Relaxed surfaces of Cu3Sn (P63/mmc)

Miller indices refer to the conventional cell with roughly a = 5.5 Å, c = 4.3 Å. A slab's termination, or an adsorbate's site, needn't be the most stable one. Unless it was free, the lattice is the bulk crystal's, which may come from another functional.

A (10-10) slab (18 Cu and 6 Sn atoms), relaxed in r2SCAN:
24
Lattice="4.27 0 0 0 5.5118 0 0 0 27.0089" pbc="T T F"
Sn 3.202 0 7.058
Cu 3.202 2.756 7.435
Cu 1.067 1.465 7.984
Cu 1.067 4.047 7.984
Cu 3.202 1.418 9.498
Cu 3.202 4.094 9.498
Cu 1.067 2.756 10.202
Sn 1.067 0 10.302
Sn 3.202 2.756 11.897
Cu 3.202 0 12.096
Cu 1.067 1.305 12.74
Cu 1.067 4.207 12.74
Cu 3.202 1.305 14.269
Cu 3.202 4.207 14.269
Cu 1.067 0 14.913
Sn 1.067 2.756 15.112
Sn 3.202 0 16.707
Cu 3.202 2.756 16.807
Cu 1.067 1.418 17.511
Cu 1.067 4.094 17.511
Cu 3.202 1.465 19.025
Cu 3.202 4.047 19.025
Cu 1.067 2.756 19.573
Sn 1.067 0 19.95

A (0001) slab (18 Cu and 6 Sn atoms), relaxed in r2SCAN:
24
Lattice="5.5118 0 0 -2.7559 4.7733 0 0 0 24.9549" pbc="T T F"
Sn 2.756 1.591 6.904
Cu 0 1.49 7.189
Cu -1.465 4.028 7.189
Cu 1.465 4.028 7.189
Sn 0 3.182 9.243
Cu 1.334 0.77 9.271
Cu 4.178 0.77 9.271
Cu 2.756 3.233 9.271
Cu 0 1.475 11.391
Cu -1.479 4.036 11.391
Cu 1.479 4.036 11.391
Sn 2.756 1.591 11.462
Sn 0 3.182 13.493
Cu 1.277 0.737 13.564
Cu 4.234 0.737 13.564
Cu 2.756 3.298 13.564
Cu 0 1.541 15.684
Sn 2.756 1.591 15.712
Cu -1.422 4.003 15.684
Cu 1.422 4.003 15.684
Cu 1.29 0.745 17.766
Cu 4.221 0.745 17.766
Cu 2.756 3.283 17.766
Sn 0 3.182 18.051

A (11-20) slab (24 Cu and 8 Sn atoms), relaxed in r2SCAN:
32
Lattice="4.27 0 0 0 9.5467 0 0 0 25.1174" pbc="T T F"
Cu 3.202 0.63 7.599
Cu 1.067 8.916 7.599
Sn 3.202 3.216 8.098
Sn 1.067 6.331 8.098
Cu 1.067 1.571 8.648
Cu 3.202 7.975 8.648
Cu 1.067 4.025 9.664
Cu 3.202 5.521 9.664
Cu 3.202 0.765 10.007
Cu 1.067 8.782 10.007
Cu 3.202 3.274 10.892
Cu 1.067 6.272 10.892
Sn 1.067 1.623 11.348
Sn 3.202 7.924 11.348
Cu 1.067 4.119 12.236
Cu 3.202 5.428 12.236
Cu 3.202 0.655 12.881
Cu 1.067 8.892 12.881
Sn 3.202 3.151 13.77
Sn 1.067 6.396 13.77
Cu 1.067 1.499 14.225
Cu 3.202 8.048 14.225
Cu 1.067 4.009 15.11
Cu 3.202 5.538 15.11
Cu 3.202 0.748 15.454
Cu 1.067 8.799 15.454
Cu 3.202 3.202 16.47
Cu 1.067 6.345 16.47
Sn 1.067 1.558 17.019
Sn 3.202 7.989 17.019
Cu 1.067 4.143 17.518
Cu 3.202 5.404 17.518

A (30-31) slab (42 Cu and 14 Sn atoms), relaxed in r2SCAN:
56
Lattice="5.5118 0 0 2.7559 13.6703 0 0 0 23.9713" pbc="T T F"
Sn 5.511 1.761 7.088
Cu 4.266 13.233 7.407
Cu 6.755 13.234 7.406
Cu 2.755 1.725 7.504
Sn 2.753 8.459 7.702
Cu 5.512 8.447 7.977
Cu 4.217 10.688 7.962
Cu 6.803 10.691 7.961
Sn 5.512 5.822 8.336
Cu 1.439 3.561 8.601
Cu 4.07 3.561 8.602
Cu 2.755 5.789 8.73
Sn 2.754 12.404 9.369
Cu 5.511 12.44 9.41
Cu 1.389 1.07 9.487
Cu 4.122 1.07 9.487
Cu 4.039 7.56 10.048
Cu 6.985 7.56 10.049
Sn 5.512 9.836 10.203
Cu 2.756 9.756 10.298
Cu 2.755 2.851 10.67
Cu 1.429 5.052 10.708
Cu 4.081 5.053 10.71
Sn 5.511 2.796 10.948
Cu 4.039 11.633 11.609
Cu 6.983 11.635 11.608
Sn 2.756 0.259 11.725
Cu 5.512 0.207 11.857
Cu 2.756 6.797 12.115
Sn 5.512 6.744 12.247
Cu 4.041 9.039 12.363
Cu 6.984 9.041 12.363
Sn 2.756 4.208 13.023
Cu 1.327 1.951 13.263
Cu 4.186 1.951 13.261
Cu 5.513 4.152 13.301
Cu 2.756 10.918 13.673
Sn 5.511 10.838 13.768
Cu 4.038 13.114 13.923
Cu 6.985 13.114 13.923
Cu 1.366 5.934 14.485
Cu 4.146 5.933 14.484
Cu 5.512 8.234 14.561
Sn 2.758 8.27 14.603
Cu 5.512 1.214 15.241
Cu 1.317 3.442 15.37
Cu 4.197 3.442 15.37
Sn 2.756 1.181 15.635
Cu 4.221 9.983 16.01
Cu 6.807 9.986 16.01
Cu 5.511 12.227 15.995
Sn 2.759 12.215 16.269
Cu 5.513 5.279 16.468
Cu 4.268 7.44 16.565
Cu 6.758 7.441 16.564
Sn 2.756 5.242 16.883
